Relaxed structures: P63mc AlN(11-20) on R-3m Sb2Te3(0001)

3 cells of AlN(11-20) on 5 of Sb2Te3(0001), with [1-101] along [10-10]; the film is strained by +3.9% and −4.7% in the plane and +0.8% along its normal. The learned potential PET-MAD placed the film on the substrate, for up to three pairs of terminations. DFT then relaxed up to 6 Å on each side of the interface, with the rest of the substrate held and the rest of the film rigid, and the same atoms of each slab alone.

The strained slab of P63mc AlN(11-20) alone (72 Al and 72 N atoms), relaxed in r2SCAN+rVV10:
144
Lattice="0 7.4168 0 -10.7052 -3.7084 0 0 0 30.24" pbc="T T F"
N -9.636 -3.327 6.531
N -6.067 0.382 6.531
N -10.179 0.988 6.532
N -3.042 0.988 6.532
N -2.499 4.09 6.531
N -6.611 4.697 6.532
Al -7.167 -1.021 6.699
Al -4.38 -0.188 6.695
Al -3.599 2.688 6.699
Al -7.948 3.52 6.695
Al -0.812 3.52 6.695
Al -0.03 6.396 6.699
Al -9.726 -2.236 8.038
Al -9.118 0.854 8.042
Al -1.981 0.854 8.042
Al -6.158 1.472 8.037
Al -5.549 4.563 8.042
Al -2.59 5.181 8.037
N -4.254 -1.431 8.077
N -8.384 -0.862 8.083
N -7.822 2.277 8.077
N -0.685 2.277 8.077
N -4.815 2.847 8.083
N -1.247 6.555 8.083
N -9.604 -3.277 9.643
N -6.036 0.431 9.643
N -10.144 1.002 9.644
N -3.007 1.002 9.644
N -2.467 4.139 9.643
N -6.575 4.71 9.644
Al -7.336 -0.989 9.658
Al -4.354 -0.372 9.658
Al -3.768 2.719 9.658
Al -7.923 3.337 9.658
Al -0.786 3.336 9.658
Al -0.2 6.428 9.658
Al -9.706 -2.232 11.209
N -4.246 -1.428 11.213
N -8.371 -0.85 11.214
Al -9.121 0.87 11.21
Al -1.984 0.87 11.21
Al -6.137 1.476 11.209
N -7.815 2.28 11.213
N -0.678 2.28 11.213
N -4.802 2.858 11.214
Al -5.553 4.579 11.21
Al -2.569 5.184 11.209
N -1.234 6.566 11.214
N -9.596 -3.284 12.776
Al -7.337 -0.983 12.775
Al -4.35 -0.377 12.776
N -6.028 0.424 12.776
N -10.154 1.007 12.775
N -3.018 1.007 12.775
Al -3.769 2.726 12.775
Al -7.918 3.332 12.776
Al -0.781 3.332 12.776
N -2.46 4.133 12.776
N -6.586 4.715 12.775
Al -0.201 6.434 12.775
Al -9.702 -2.231 14.339
N -4.244 -1.43 14.339
N -8.37 -0.847 14.338
Al -9.121 0.872 14.338
Al -1.985 0.872 14.338
Al -6.134 1.478 14.339
N -7.812 2.279 14.339
N -0.675 2.279 14.339
N -4.802 2.861 14.338
Al -5.553 4.58 14.338
Al -2.566 5.186 14.339
N -1.234 6.569 14.338
N -9.596 -3.284 15.902
Al -7.337 -0.983 15.901
Al -4.35 -0.377 15.902
N -6.028 0.424 15.902
N -10.154 1.007 15.901
N -3.018 1.007 15.901
Al -3.769 2.726 15.901
Al -7.918 3.332 15.902
Al -0.781 3.332 15.902
N -2.46 4.133 15.902
N -6.586 4.715 15.901
Al -0.201 6.434 15.901
Al -9.702 -2.231 17.465
N -4.244 -1.43 17.465
N -8.37 -0.847 17.464
Al -9.121 0.872 17.464
Al -1.985 0.872 17.464
Al -6.134 1.478 17.465
N -7.812 2.279 17.465
N -0.675 2.279 17.465
N -4.802 2.861 17.464
Al -5.553 4.58 17.464
Al -2.566 5.186 17.465
N -1.234 6.569 17.464
N -9.598 -3.285 19.024
Al -7.334 -0.984 19.02
Al -4.352 -0.376 19.022
N -6.03 0.423 19.024
N -10.157 1.004 19.022
N -3.02 1.004 19.022
Al -3.766 2.724 19.02
Al -7.921 3.333 19.022
Al -0.784 3.333 19.022
N -2.462 4.132 19.024
N -6.589 4.712 19.022
Al -0.197 6.433 19.02
Al -9.706 -2.225 20.568
N -4.25 -1.425 20.587
N -8.361 -0.852 20.586
Al -9.119 0.866 20.567
Al -1.982 0.866 20.567
Al -6.138 1.483 20.568
N -7.819 2.283 20.587
N -0.682 2.283 20.587
N -4.792 2.856 20.586
Al -5.551 4.574 20.567
Al -2.569 5.191 20.568
N -1.224 6.565 20.586
N -10.169 0.993 22.146
N -3.032 0.993 22.146
N -6.601 4.702 22.146
N -9.604 -3.289 22.152
Al -7.332 -1.002 22.184
Al -4.372 -0.383 22.189
N -6.036 0.419 22.152
Al -3.764 2.707 22.184
Al -7.94 3.326 22.189
Al -0.804 3.326 22.189
N -2.467 4.128 22.152
Al -0.196 6.415 22.184
Al -9.736 -2.043 23.523
Al -8.949 0.829 23.52
Al -1.812 0.829 23.52
Al -6.168 1.666 23.523
Al -5.381 4.538 23.52
Al -2.599 5.374 23.523
N -4.285 -1.479 23.687
N -8.401 -0.87 23.686
N -7.854 2.229 23.687
N -0.717 2.229 23.687
N -4.833 2.838 23.686
N -1.264 6.547 23.686
